Relaxed structures: F-43m AlSb(111)A on P6322 BaAl2O4(0001)

4 cells of AlSb(111)A on 3 of BaAl2O4(0001), with [01-1] along [1-100]; the film is strained by +3.0% and +3.0% in the plane and −1.5% along its normal. The learned potential PET-MAD placed the film on the substrate, for up to three pairs of terminations. DFT then relaxed up to 6 Å on each side of the interface, with the rest of the substrate held and the rest of the film rigid, and the same atoms of each slab alone.

The interface (58 Al, 15 Ba, 60 O and 28 Sb atoms), relaxed in r2SCAN+rVV10:
161
Lattice="0 8.9779 0 -7.7751 -4.489 0 0 0 60.48" pbc="T T F"
Al -5.19 -2.994 7.147
Al -2.599 1.495 7.147
Al -0.007 5.984 7.147
O -6.856 -2.897 7.357
O -4.275 -1.601 7.377
O -7.033 0.004 7.365
O -1.85 0.004 7.365
O -4.264 1.592 7.357
O -6.867 2.888 7.377
O -1.684 2.888 7.377
O -4.442 4.493 7.365
O -1.673 6.081 7.357
Al -2.597 -1.498 7.798
Al -5.188 2.991 7.798
Al -0.005 2.991 7.798
O -7.771 -1.499 9.547
Ba -5.188 -0.001 9.531
Ba -0.004 -0.001 9.531
O -5.179 2.99 9.547
Ba -2.596 4.488 9.531
O -2.587 7.479 9.547
Al -2.592 -1.496 11.286
Al -5.183 2.993 11.286
Al 0 2.993 11.286
O -6.095 -1.579 11.763
O -3.361 0 11.763
O -6.095 1.579 11.763
O -0.911 1.579 11.763
O -3.503 2.91 11.763
O -5.952 4.489 11.763
O -0.769 4.489 11.763
O -3.503 6.068 11.763
O -0.911 7.399 11.763
Al -5.183 -2.993 12.241
Al -2.592 1.496 12.241
Al 0 5.985 12.241
O -5.183 -2.993 13.98
Ba -5.183 0 13.98
Ba 0 0 13.98
O -2.592 1.496 13.98
Ba -2.592 4.489 13.98
O 0 5.985 13.98
Al -5.183 -2.993 15.719
Al -2.592 1.496 15.719
Al 0 5.985 15.719
O -6.864 -2.91 16.197
O -4.272 -1.579 16.197
O -7.006 0 16.197
O -1.823 0 16.197
O -4.272 1.579 16.197
O -6.864 2.91 16.197
O -1.68 2.91 16.197
O -4.415 4.489 16.197
O -1.68 6.068 16.197
Al -2.592 -1.496 16.674
Al -5.183 2.993 16.674
Al 0 2.993 16.674
O -2.592 -1.496 18.413
Ba -5.183 0 18.413
Ba 0 0 18.413
O -5.183 2.993 18.413
O 0 2.993 18.413
Ba -2.592 4.489 18.413
Al -2.592 -1.496 20.153
Al -5.183 2.993 20.153
Al 0 2.993 20.153
O -6.095 -1.579 20.63
O -3.361 0 20.63
O -6.095 1.579 20.63
O -0.911 1.579 20.63
O -3.503 2.91 20.63
O -5.952 4.489 20.63
O -0.769 4.489 20.63
O -3.503 6.068 20.63
O -0.911 7.399 20.63
Al -5.183 -2.993 21.108
Al -2.592 1.496 21.108
Al 0 5.985 21.108
Ba -5.183 0 22.755
Ba 0 0 22.788
O -2.416 1.423 22.846
O -5.337 5.871 22.846
O -0.023 6.174 22.846
Ba -2.59 4.489 22.905
Al -5.224 -2.993 24.586
Al -7.753 1.535 24.586
Al -2.567 1.461 24.586
O -4.195 -1.584 24.751
O -7.046 -0.059 24.755
O -4.302 1.646 24.756
O -1.683 2.872 25.129
O -4.443 4.514 25.128
O -1.642 6.082 25.129
O -6.812 -2.822 25.302
O -1.917 0 25.297
O -6.812 2.829 25.298
Al -5.092 2.962 25.601
Al -0.015 3.089 25.602
Al -2.662 7.421 25.598
Ba -5.18 0 26.735
Ba -2.589 4.491 27.165
O -3.181 -1.733 27.282
O -7.687 -0.862 27.287
O -4.68 2.604 27.286
Ba -7.773 -4.484 27.369
Al -3.362 -1.929 29.068
Al -7.758 -0.605 29.074
Al -4.426 2.537 29.073
Sb -1.755 1.961 29.689
Sb -5.204 5.026 29.69
Sb -0.825 6.49 29.684
Sb -5.173 -0.011 29.971
Al -1.441 2.193 32.343
Al -5.155 4.633 32.342
Al -1.181 6.632 32.338
Al -5.18 -0.008 32.623
Sb -6.594 -2.235 33.248
Sb -2.55 -0.112 33.248
Sb -6.406 2.326 33.247
Sb -2.593 4.486 33.238
Al -6.486 -2.262 35.919
Al -2.598 -0.018 35.919
Al -6.486 2.227 35.919
Al -2.598 4.471 35.919
Sb -3.894 2.228 36.752
Sb -0.006 4.472 36.752
Sb -3.894 6.717 36.752
Sb -0.006 8.961 36.752
Al -3.894 2.227 39.424
Al -0.006 4.471 39.424
Al -3.894 6.716 39.424
Al -0.006 8.96 39.424
Sb -5.189 -0.017 40.257
Sb -1.302 2.228 40.257
Sb -5.189 4.472 40.257
Sb -1.302 6.717 40.257
Al -5.19 -0.018 42.929
Al -1.302 2.227 42.929
Al -5.19 4.471 42.929
Al -1.302 6.716 42.929
Sb -6.485 -2.261 43.762
Sb -2.598 -0.017 43.762
Sb -6.485 2.228 43.762
Sb -2.598 4.472 43.762
Al -6.486 -2.262 46.435
Al -2.598 -0.018 46.435
Al -6.486 2.227 46.435
Al -2.598 4.471 46.435
Sb -0.006 4.47 47.243
Sb -3.894 6.715 47.243
Sb -0.005 8.96 47.242
Sb -3.893 2.227 47.256
Al -7.745 -4.45 49.96
Al -3.98 -2.278 49.96
Al -7.753 -0.1 49.96
Al -3.903 2.212 49.987
Sb -1.308 6.706 50.607
Sb -5.196 -0.03 50.787
Sb -1.315 2.211 50.79
Sb -5.193 4.452 50.796
Al -1.309 6.648 53.354

The strained slab of F-43m AlSb(111)A alone (28 Al and 28 Sb atoms), relaxed in r2SCAN+rVV10:
56
Lattice="0 8.9779 0 -7.7751 -4.489 0 0 0 38.4" pbc="T T F"
Sb -1.172 2.028 7.348
Sb -5.428 4.484 7.348
Sb -1.153 6.98 7.341
Sb -5.184 -0.004 7.429
Al -3.79 2.407 7.374
Al -0.193 4.5 7.377
Al -3.78 6.57 7.377
Al -1.288 2.251 10.045
Al -5.174 4.495 10.045
Al -1.287 6.742 10.039
Al -5.176 0.005 10.151
Sb -6.478 -2.25 10.94
Sb -2.572 0.006 10.939
Sb -6.477 2.26 10.939
Sb -2.583 4.496 10.935
Al -6.471 -2.243 13.61
Al -2.583 0.002 13.61
Al -6.471 2.246 13.61
Al -2.583 4.491 13.61
Sb -7.766 0.003 14.442
Sb -3.879 2.247 14.442
Sb -7.766 4.492 14.442
Sb -3.879 6.736 14.442
Al -7.767 0.002 17.115
Al -3.879 2.246 17.115
Al -7.767 4.491 17.115
Al -3.879 6.735 17.115
Sb -5.175 0.003 17.947
Sb -1.287 2.247 17.947
Sb -5.175 4.492 17.947
Sb -1.287 6.736 17.947
Al -5.175 0.002 20.62
Al -1.287 2.246 20.62
Al -5.175 4.491 20.62
Al -1.287 6.735 20.62
Sb -6.47 -2.242 21.452
Sb -2.583 0.003 21.452
Sb -6.47 2.247 21.452
Sb -2.583 4.492 21.452
Al -6.471 -2.243 24.125
Al -2.583 0.002 24.125
Al -6.471 2.246 24.125
Al -2.583 4.491 24.125
Sb -7.766 0.001 24.933
Sb -3.878 2.246 24.946
Sb -7.766 4.491 24.933
Sb -3.879 6.734 24.934
Al -7.731 -4.431 27.65
Al -3.965 -2.258 27.65
Al -7.738 -0.08 27.651
Al -3.888 2.232 27.677
Sb -1.294 6.725 28.297
Sb -5.181 -0.01 28.477
Sb -1.3 2.23 28.48
Sb -5.178 4.472 28.486
Al -1.294 6.668 31.044

The interface (58 Al, 15 Ba, 60 O and 28 Sb atoms), relaxed in r2SCAN+rVV10:
161
Lattice="0 8.9779 0 -7.7751 -4.489 0 0 0 60.48" pbc="T T F"
O -7.767 1.495 7.006
O -2.584 1.495 7.006
O -5.176 5.984 7.006
Ba -5.188 -0.001 7.265
Ba -0.005 -0.001 7.265
Ba -2.596 4.488 7.265
Al -5.183 -2.992 8.735
Al -2.592 1.497 8.735
Al 0 5.986 8.735
O -6.861 -2.911 9.311
O -4.279 -1.579 9.317
O -7.008 0.008 9.32
O -1.825 0.008 9.32
O -4.269 1.578 9.311
O -6.871 2.909 9.317
O -1.687 2.909 9.317
O -4.417 4.497 9.32
O -1.677 6.066 9.311
Al -2.593 -1.496 9.795
Al -5.184 2.993 9.795
Al -0.001 2.993 9.795
Ba -5.184 0.001 11.535
Ba -0.001 0.001 11.535
O -5.183 2.989 11.536
O 0 2.989 11.536
Ba -2.592 4.49 11.535
O -2.591 7.478 11.536
Al -2.592 -1.496 13.276
Al -5.183 2.993 13.276
Al 0 2.993 13.276
O -6.095 -1.579 13.754
O -3.361 0 13.754
O -6.095 1.579 13.754
O -0.911 1.579 13.754
O -3.503 2.91 13.754
O -5.952 4.489 13.754
O -0.769 4.489 13.754
O -3.503 6.068 13.754
O -0.911 7.399 13.754
Al -5.183 -2.993 14.231
Al -2.592 1.496 14.231
Al 0 5.985 14.231
O -5.183 -2.993 15.97
Ba -5.183 0 15.97
Ba 0 0 15.97
O -2.592 1.496 15.97
Ba -2.592 4.489 15.97
O 0 5.985 15.97
Al -5.183 -2.993 17.709
Al -2.592 1.496 17.709
Al 0 5.985 17.709
O -6.864 -2.91 18.187
O -4.272 -1.579 18.187
O -7.006 0 18.187
O -1.823 0 18.187
O -4.272 1.579 18.187
O -6.864 2.91 18.187
O -1.68 2.91 18.187
O -4.415 4.489 18.187
O -1.68 6.068 18.187
Al -2.592 -1.496 18.664
Al -5.183 2.993 18.664
Al 0 2.993 18.664
O -2.592 -1.496 20.404
Ba -5.183 0 20.404
Ba 0 0 20.404
O -5.183 2.993 20.404
O 0 2.993 20.404
Ba -2.592 4.489 20.404
Al -2.592 -1.496 22.143
Al -5.183 2.993 22.143
Al 0 2.993 22.143
O -6.095 -1.579 22.62
O -3.361 0 22.62
O -6.095 1.579 22.62
O -0.911 1.579 22.62
O -3.503 2.91 22.62
O -5.952 4.489 22.62
O -0.769 4.489 22.62
O -3.503 6.068 22.62
O -0.911 7.399 22.62
Al -2.572 1.501 23.11
Al -5.207 5.968 23.13
Al 0 6.008 23.138
Ba -2.58 4.42 24.745
Ba -5.19 -0.092 24.796
Ba -0.072 0.003 24.751
O -2.227 1.641 24.816
O -5.421 5.79 24.878
O -0.112 6.274 24.887
O -7.286 -0.277 26.413
O -4.31 1.733 26.386
Al -2.596 1.446 26.524
O -4.051 -1.678 26.593
Al -0.077 5.851 26.585
Al -5.109 5.952 26.592
O -1.872 -0.091 26.906
O -4.305 4.428 27.129
O -1.834 2.941 27.235
O -1.749 5.857 27.265
O -6.67 -2.807 27.477
O -6.756 2.417 27.52
Al -5.004 2.812 27.52
Al -0.069 3.041 27.53
Al -2.64 -1.502 27.61
Al -2.657 4.393 28.346
Al -6.442 -2.926 29.37
Al -6.742 2.105 29.427
Sb -4.014 1.849 29.748
Sb -3.834 6.427 29.834
Sb -0.161 4.177 29.911
Sb -0.465 8.705 29.997
Al -4.072 2.153 32.414
Al -3.913 6.554 32.501
Al -0.104 4.179 32.623
Al -0.13 8.772 32.589
Sb -5.252 -0.178 33.32
Sb -1.498 2.005 33.374
Sb -5.305 4.363 33.362
Sb -1.359 6.482 33.381
Al -5.309 -0.22 36.036
Al -1.421 2.024 36.036
Al -5.309 4.269 36.036
Al -1.421 6.513 36.036
Sb -6.604 -2.464 36.869
Sb -2.717 -0.219 36.869
Sb -6.604 2.025 36.869
Sb -2.717 4.27 36.869
Al -6.604 -2.465 39.541
Al -2.717 -0.22 39.541
Al -6.604 2.024 39.541
Al -2.717 4.269 39.541
Sb -4.013 2.025 40.374
Sb -0.125 4.27 40.374
Sb -4.013 6.514 40.374
Sb -0.125 8.759 40.374
Al -4.013 2.024 43.046
Al -0.125 4.269 43.046
Al -4.013 6.513 43.046
Al -0.125 8.758 43.046
Sb -5.308 -0.219 43.879
Sb -1.421 2.025 43.879
Sb -5.308 4.27 43.879
Sb -1.421 6.514 43.879
Al -5.309 -0.22 46.551
Al -1.421 2.024 46.551
Al -5.309 4.269 46.551
Al -1.421 6.513 46.551
Sb -6.604 -2.465 47.36
Sb -2.716 -0.22 47.359
Sb -6.604 2.024 47.372
Sb -2.717 4.268 47.36
Al -6.691 -2.48 50.077
Al -2.681 -0.164 50.076
Al -6.613 2.01 50.103
Al -2.689 4.187 50.077
Sb -4.019 6.503 50.724
Sb -4.026 2.008 50.906
Sb -0.132 4.257 50.904
Sb -0.128 8.739 50.912
Al -4.019 6.446 53.471

The interface (58 Al, 15 Ba, 60 O and 28 Sb atoms), relaxed in r2SCAN+rVV10:
161
Lattice="0 8.9779 0 -7.7751 -4.489 0 0 0 60.48" pbc="T T F"
O -7.767 1.495 7.648
O -2.584 1.495 7.648
O -5.176 5.984 7.648
Ba -5.188 -0.001 7.907
Ba -0.005 -0.001 7.907
Ba -2.596 4.488 7.907
Al -5.183 -2.992 9.378
Al -2.592 1.497 9.378
Al 0 5.986 9.378
O -6.861 -2.911 9.954
O -4.279 -1.579 9.96
O -7.008 0.008 9.963
O -1.825 0.008 9.963
O -4.269 1.578 9.954
O -6.871 2.909 9.96
O -1.687 2.909 9.96
O -4.417 4.497 9.963
O -1.677 6.066 9.954
Al -2.593 -1.496 10.437
Al -5.184 2.993 10.437
Al -0.001 2.993 10.437
Ba -5.184 0.001 12.177
Ba -0.001 0.001 12.177
O -5.183 2.989 12.178
O 0 2.989 12.178
Ba -2.592 4.49 12.177
O -2.591 7.478 12.178
Al -2.592 -1.496 13.919
Al -5.183 2.993 13.919
Al 0 2.993 13.919
O -6.095 -1.579 14.396
O -3.361 0 14.396
O -6.095 1.579 14.396
O -0.911 1.579 14.396
O -3.503 2.91 14.396
O -5.952 4.489 14.396
O -0.769 4.489 14.396
O -3.503 6.068 14.396
O -0.911 7.399 14.396
Al -5.183 -2.993 14.874
Al -2.592 1.496 14.874
Al 0 5.985 14.874
O -5.183 -2.993 16.613
Ba -5.183 0 16.613
Ba 0 0 16.613
O -2.592 1.496 16.613
Ba -2.592 4.489 16.613
O 0 5.985 16.613
Al -5.183 -2.993 18.352
Al -2.592 1.496 18.352
Al 0 5.985 18.352
O -6.864 -2.91 18.829
O -4.272 -1.579 18.829
O -7.006 0 18.829
O -1.823 0 18.829
O -4.272 1.579 18.829
O -6.864 2.91 18.829
O -1.68 2.91 18.829
O -4.415 4.489 18.829
O -1.68 6.068 18.829
Al -2.592 -1.496 19.307
Al -5.183 2.993 19.307
Al 0 2.993 19.307
O -2.592 -1.496 21.046
Ba -5.183 0 21.046
Ba 0 0 21.046
O -5.183 2.993 21.046
O 0 2.993 21.046
Ba -2.592 4.489 21.046
Al -2.592 -1.496 22.785
Al -5.183 2.993 22.785
Al 0 2.993 22.785
O -6.095 -1.579 23.263
O -3.361 0 23.263
O -6.095 1.579 23.263
O -0.911 1.579 23.263
O -3.503 2.91 23.263
O -5.952 4.489 23.263
O -0.769 4.489 23.263
O -3.503 6.068 23.263
O -0.911 7.399 23.263
Al -2.584 1.5 23.721
Al -0.014 5.974 23.748
Al -5.201 -2.989 23.817
Ba -7.706 4.421 25.303
Ba -2.537 4.409 25.429
Ba -4.843 -0.049 25.491
O -2.634 1.522 25.454
O -0.391 6.001 25.46
O -5.385 -3.024 25.632
O -6.247 2.751 26.901
Al -7.444 1.519 27.022
Al -2.235 1.419 27.159
O -3.673 -1.818 27.314
O -6.644 -0.01 27.289
O -1.025 2.679 27.269
O -1.429 -0.108 27.388
Al -4.87 5.923 27.353
O -4.243 4.398 27.836
Al -7.341 -1.369 28.014
O -3.742 1.589 27.959
Al -4.947 2.815 28.06
O -1.114 6.132 28.126
Al -2.253 7.593 28.204
O -6.182 -2.558 28.652
Sb -1.196 4.605 29.512
Al -5.995 1.884 30.409
Al -6.184 -2.582 30.49
Al -2.458 -0.612 30.641
Sb -1.059 1.694 31.543
Sb -4.983 -0.408 31.578
Al -2.596 3.992 31.555
Sb -5.168 4.159 31.746
Sb -0.781 6.451 31.769
Al -5.006 -0.514 34.252
Al -1.082 1.727 34.266
Al -5.009 4.003 34.393
Al -1.087 6.18 34.413
Sb -7.58 -0.515 35.165
Sb -3.693 1.73 35.165
Sb -7.58 3.974 35.165
Sb -3.693 6.219 35.165
Al -7.581 -0.515 37.838
Al -3.694 1.729 37.838
Al -7.581 3.974 37.838
Al -3.694 6.218 37.838
Sb -6.284 -2.759 38.67
Sb -2.397 -0.515 38.67
Sb -6.284 1.73 38.67
Sb -2.397 3.974 38.67
Al -6.285 -2.76 41.343
Al -2.398 -0.515 41.343
Al -6.285 1.729 41.343
Al -2.398 3.974 41.343
Sb -4.989 -0.515 42.175
Sb -1.101 1.73 42.175
Sb -4.989 3.974 42.175
Sb -1.101 6.219 42.175
Al -4.99 -0.515 44.848
Al -1.102 1.729 44.848
Al -4.99 3.974 44.848
Al -1.102 6.218 44.848
Sb -7.58 -0.515 45.681
Sb -3.693 1.73 45.681
Sb -7.58 3.974 45.681
Sb -3.693 6.219 45.681
Al -7.591 -0.514 48.36
Al -3.7 1.719 48.36
Al -7.608 3.975 48.361
Al -3.698 6.23 48.361
Sb -6.29 -2.775 49.186
Sb -2.411 -0.514 49.166
Sb -6.29 1.745 49.189
Sb -2.425 3.972 49.184
Al -6.664 -2.145 51.757
Al -2.421 -0.51 51.847
Al -6.658 1.114 51.763
Al -1.705 3.971 51.76
Sb -4.962 -0.522 52.942
Sb -1.147 1.688 52.944
Sb -1.149 6.26 52.928

The strained slab of F-43m AlSb(111)A alone (28 Al and 28 Sb atoms), relaxed in r2SCAN+rVV10:
56
Lattice="0 8.9779 0 -7.7751 -4.489 0 0 0 38.4" pbc="T T F"
Sb -5.039 3.834 7.058
Al -6.109 -3.313 8.983
Al -6.093 2.009 8.98
Al -2.919 3.822 8.983
Al -2.451 -0.66 9.588
Sb -5.122 -0.655 9.706
Sb -1.113 1.658 9.709
Sb -1.111 6.007 9.706
Sb -5.038 3.837 10.603
Al -5.066 -0.643 12.496
Al -1.129 1.631 12.501
Al -1.129 6.062 12.496
Al -5.032 3.847 13.118
Sb -7.623 -0.64 13.469
Sb -3.736 1.604 13.469
Sb -7.623 3.849 13.469
Sb -3.736 6.093 13.469
Al -7.624 -0.64 16.141
Al -3.737 1.604 16.141
Al -7.624 3.849 16.141
Al -3.737 6.093 16.141
Sb -6.327 -2.885 16.974
Sb -2.44 -0.64 16.974
Sb -6.327 1.604 16.974
Sb -2.44 3.849 16.974
Al -6.328 -2.885 19.646
Al -2.441 -0.64 19.646
Al -6.328 1.604 19.646
Al -2.441 3.849 19.646
Sb -5.032 -0.64 20.479
Sb -1.144 1.604 20.479
Sb -5.032 3.849 20.479
Sb -1.144 6.093 20.479
Al -5.032 -0.64 23.151
Al -1.145 1.604 23.151
Al -5.032 3.849 23.151
Al -1.145 6.093 23.151
Sb -7.623 -0.64 23.984
Sb -3.736 1.604 23.984
Sb -7.623 3.849 23.984
Sb -3.736 6.093 23.984
Al -7.634 -0.639 26.663
Al -3.743 1.594 26.664
Al -7.651 3.849 26.664
Al -3.741 6.105 26.665
Sb -6.333 -2.9 27.489
Sb -2.454 -0.639 27.469
Sb -6.332 1.619 27.492
Sb -2.468 3.847 27.488
Al -6.707 -2.27 30.061
Al -2.464 -0.635 30.15
Al -6.7 0.989 30.067
Al -1.747 3.846 30.064
Sb -5.005 -0.648 31.245
Sb -1.19 1.562 31.247
Sb -1.191 6.135 31.232
